Relaxed surfaces of LiNa2Nb2TaO6 (P3m1)

Miller indices refer to the conventional cell with roughly a = 2.9 Å, c = 16.8 Å. A slab's termination, or an adsorbate's site, needn't be the most stable one. Unless it was free, the lattice is the bulk crystal's, which may come from another functional.

A (0001) slab (2 Li, 4 Na, 4 Nb, 12 O and 2 Ta atoms), relaxed in r2SCAN with the first 14 atoms held:
24
Lattice="2.933 0 0 0 5.0801 0 0 0 31.7041" pbc="T T F"
O 0 1.693 11.673
O 1.467 4.233 11.673
Li 0 0 12.958
Li 1.467 2.54 12.958
O 1.467 0.847 14.243
O 0 3.387 14.243
Nb 0 1.693 15.558
Nb 1.467 4.233 15.558
O 1.467 0.847 16.867
O 0 3.387 16.867
Na 0 0 18.445
Na 1.467 2.54 18.445
O 0 1.693 20.023
O 1.467 4.233 20.023
Na 0 0.013 7.618
O 0 1.677 9.11
O 1.467 4.251 9.072
Nb 0 3.382 10.346
Nb 1.467 0.856 10.372
Ta 1.467 0.841 21.348
Ta 0 3.395 21.324
O 0 1.711 22.621
O 1.467 4.217 22.585
Na 1.467 2.554 24.101

A (11-20) slab (7 Li, 14 Na, 14 Nb, 42 O and 7 Ta atoms), relaxed in r2SCAN:
84
Lattice="5.0801 0 0 0 16.8041 0 0 0 23.699" pbc="T T F"
Na 2.918 11.231 6.683
Na 2.577 5.513 7.025
O 0.857 3.934 7.418
O 4.26 12.904 7.411
O 4.328 7.027 7.476
O 4.345 9.705 7.464
O 0.917 1.208 7.559
Nb 4.61 2.563 7.596
Ta 0.58 8.368 7.572
Nb 0.501 14.266 7.599
O 4.182 15.613 7.567
Li 2.552 0.006 7.709
Na 0.055 5.464 8.848
Na 5.056 11.325 8.813
Li 0.003 0.007 8.913
Nb 1.885 2.613 8.853
O 3.516 3.896 8.884
O 1.655 7.087 8.914
Ta 3.282 8.376 8.886
O 1.637 9.646 8.919
O 1.561 12.943 8.897
Nb 3.202 14.207 8.855
O 3.514 1.305 8.957
O 1.578 15.524 8.967
Na 2.583 5.48 10.321
Na 2.455 11.309 10.29
Li 2.535 -0.001 10.445
O 0.986 1.327 10.394
Nb 4.355 2.625 10.396
O 0.975 3.923 10.366
O 4.159 7.084 10.37
Ta 0.786 8.378 10.395
O 4.144 9.675 10.36
O 4.098 12.892 10.359
Nb 0.721 14.195 10.399
O 4.093 15.494 10.398
Li 5.071 0 11.85
O 3.496 1.318 11.85
Nb 1.811 2.633 11.85
O 3.492 3.936 11.85
Na 0.038 5.492 11.85
O 1.646 7.074 11.85
Ta 3.317 8.383 11.85
O 1.627 9.688 11.85
Na 4.965 11.297 11.85
O 1.573 12.877 11.85
Nb 3.264 14.179 11.85
O 1.581 15.501 11.85
Li 2.535 -0.001 13.254
O 0.986 1.327 13.305
Nb 4.355 2.625 13.303
O 0.975 3.923 13.333
O 4.159 7.084 13.329
Ta 0.786 8.378 13.304
O 4.144 9.675 13.339
O 4.098 12.892 13.34
Nb 0.721 14.195 13.3
O 4.093 15.494 13.301
Na 2.583 5.48 13.378
Na 2.455 11.309 13.409
O 3.514 1.305 14.742
O 1.578 15.524 14.732
Li 0.003 0.007 14.787
Nb 1.885 2.613 14.846
O 3.516 3.896 14.815
O 1.655 7.087 14.785
Ta 3.282 8.376 14.813
O 1.637 9.646 14.78
O 1.561 12.943 14.803
Nb 3.202 14.207 14.844
Na 0.055 5.464 14.851
Na 5.056 11.325 14.886
Li 2.552 0.006 15.99
O 0.917 1.208 16.14
Nb 4.61 2.563 16.103
Ta 0.58 8.368 16.127
Nb 0.501 14.266 16.1
O 4.182 15.613 16.132
O 4.328 7.027 16.223
O 4.345 9.705 16.235
O 0.857 3.934 16.281
O 4.26 12.904 16.288
Na 2.577 5.513 16.674
Na 2.918 11.231 17.016

A (0001) slab (1 Li, 2 Na, 2 Nb, 6 O and 1 Ta atoms), relaxed in r2SCAN with the first 6 atoms held:
12
Lattice="2.933 0 0 -1.4665 2.5401 0 0 0 30.1047" pbc="T T F"
O 0 1.693 11.673
Li 0 0 12.958
O 1.467 0.847 14.243
Nb 0 1.693 15.558
O 1.467 0.847 16.867
Na 0 0 18.445
Na 0 0 7.46
O 0 1.693 9.042
Nb 1.467 0.847 10.359
O 0 1.693 20.014
Ta 1.467 0.847 21.342
O 0 1.693 22.488

A (10-10) slab (5 Li, 10 Na, 10 Nb, 30 O and 5 Ta atoms), relaxed in r2SCAN with the first 27 atoms held:
60
Lattice="2.933 0 0 0 16.8041 0 0 0 28.447" pbc="T T F"
Li 0 -0.001 11.683
Na 0 5.485 11.683
Na 0 11.295 11.683
Nb 1.467 2.598 12.53
O 1.467 7.064 12.53
O 1.467 9.695 12.53
O 1.467 12.894 12.53
O 1.467 15.518 12.53
O 0 1.284 13.377
O 0 3.908 13.377
Ta 0 8.38 13.377
Nb 0 14.203 13.377
Li 1.467 -0.001 14.224
Na 1.467 5.485 14.224
Na 1.467 11.295 14.224
Nb 0 2.598 15.07
O 0 7.064 15.07
O 0 9.695 15.07
O 0 12.894 15.07
O 0 15.518 15.07
O 1.467 1.284 15.917
O 1.467 3.908 15.917
Ta 1.467 8.38 15.917
Nb 1.467 14.203 15.917
Li 0 -0.001 16.764
Na 0 5.485 16.764
Na 0 11.295 16.764
Nb 1.467 2.534 7.571
O 0 3.889 8.253
O 0 1.241 8.361
Na 1.467 5.583 9.001
Na 1.467 11.292 9.227
Li 1.467 16.744 9.343
Nb 0 2.607 10.004
O 0 7.091 10.044
O 0 9.673 10.049
O 0 12.91 10.05
O 0 15.516 10.107
O 1.467 3.906 10.83
Ta 1.467 8.378 10.823
Nb 1.467 14.195 10.824
O 1.467 1.303 10.855
Nb 1.467 2.605 17.614
O 1.467 7.066 17.604
O 1.467 9.665 17.639
O 1.467 12.91 17.643
O 1.467 15.515 17.574
O 0 1.289 18.327
O 0 3.882 18.394
Ta 0 8.348 18.443
Nb 0 14.233 18.447
Li 1.467 0.092 19.092
Na 1.467 5.3 19.458
Na 1.467 11.337 19.662
O 0 15.653 20.054
O 0 6.984 20.159
O 0 9.606 20.211
O 0 13.028 20.235
Ta 1.467 8.283 20.905
Nb 1.467 14.391 20.881

A (10-11) slab (5 Li, 10 Na, 10 Nb, 30 O and 5 Ta atoms), relaxed in r2SCAN with the first 23 atoms held:
60
Lattice="2.933 0 0 1.4665 16.9949 0 0 0 27.5177" pbc="T T F"
O 2.933 12.243 11.5
Ta 1.467 7.653 11.663
O 2.933 14.837 11.892
Na 2.933 4.664 12.067
Nb 1.467 1.683 12.473
Nb 1.467 13.411 12.533
Na 2.933 10.408 12.936
O 2.933 0.257 13.114
O 1.467 6.099 13.14
O 2.933 2.852 13.506
O 1.467 8.701 13.534
Li 2.933 15.855 13.759
O 1.467 11.863 14.012
Ta 2.933 7.273 14.174
O 1.467 14.457 14.404
Na 1.467 4.285 14.579
Nb 2.933 1.304 14.985
Nb 2.933 13.031 15.045
Na 1.467 10.029 15.447
O 2.933 16.872 15.625
O 2.933 5.719 15.652
O 1.467 2.472 16.018
O 2.933 8.321 16.045
Nb 1.467 2.235 7.542
Na 2.933 11.19 7.975
O 2.933 0.864 8.164
O 1.467 7.06 8.237
O 2.933 3.469 8.387
O 1.467 9.518 8.6
Li 2.933 16.487 8.944
Ta 2.933 8.104 9.104
O 1.467 12.637 9.054
Na 1.467 5.092 9.203
O 1.467 15.188 9.509
Nb 2.933 2.023 9.971
Nb 2.933 13.778 10.011
Na 1.467 10.796 10.451
O 1.467 0.63 10.643
O 2.933 6.533 10.604
O 1.467 3.209 10.96
O 2.933 9.066 11.038
Li 1.467 16.181 11.272
Li 1.467 15.524 16.244
O 2.933 11.504 16.564
Ta 1.467 6.894 16.67
O 2.933 14.086 16.876
Na 2.933 3.87 17.102
Nb 1.467 0.935 17.508
Nb 1.467 12.694 17.549
O 1.467 16.523 18.007
O 1.467 5.287 18.113
Na 2.933 9.643 18.325
O 2.933 2.076 18.486
O 1.467 7.867 18.636
Li 2.933 15.221 18.578
Ta 2.933 6.443 19.11
O 1.467 11.24 19.145
O 1.467 13.859 19.35
Na 1.467 3.323 19.772
Nb 2.933 12.49 19.982

A (0001) slab (3 Li, 6 Na, 6 Nb, 18 O and 3 Ta atoms), relaxed in r2SCAN with the first 21 atoms held:
36
Lattice="5.0801 0 0 2.5401 4.3995 0 0 0 31.7041" pbc="T T F"
O 1.693 0 11.673
O 4.233 1.467 11.673
O 1.693 2.933 11.673
Li 0 0 12.958
Li 2.54 1.467 12.958
Li 5.08 2.933 12.958
O 3.387 0 14.243
O 0.847 1.467 14.243
O 3.387 2.933 14.243
Nb 1.693 0 15.558
Nb 4.233 1.467 15.558
Nb 1.693 2.933 15.558
O 3.387 0 16.867
O 0.847 1.467 16.867
O 3.387 2.933 16.867
Na 0 0 18.445
Na 2.54 1.467 18.445
Na 5.08 2.933 18.445
O 1.693 0 20.023
O 4.233 1.467 20.023
O 1.693 2.933 20.023
Na 0 0 7.568
Na 2.54 1.467 7.568
O 1.686 0.013 9.07
O 4.226 1.454 9.07
O 1.708 2.933 9.07
Nb 5.923 1.473 10.359
Nb 3.394 2.933 10.359
Nb 5.923 4.393 10.359
Ta 3.397 0.017 21.334
Ta 0.857 1.449 21.334
Ta 3.367 2.933 21.334
O 4.24 1.478 22.576
O 6.76 2.933 22.576
O 4.24 4.388 22.576
Na 5.08 2.933 24.046
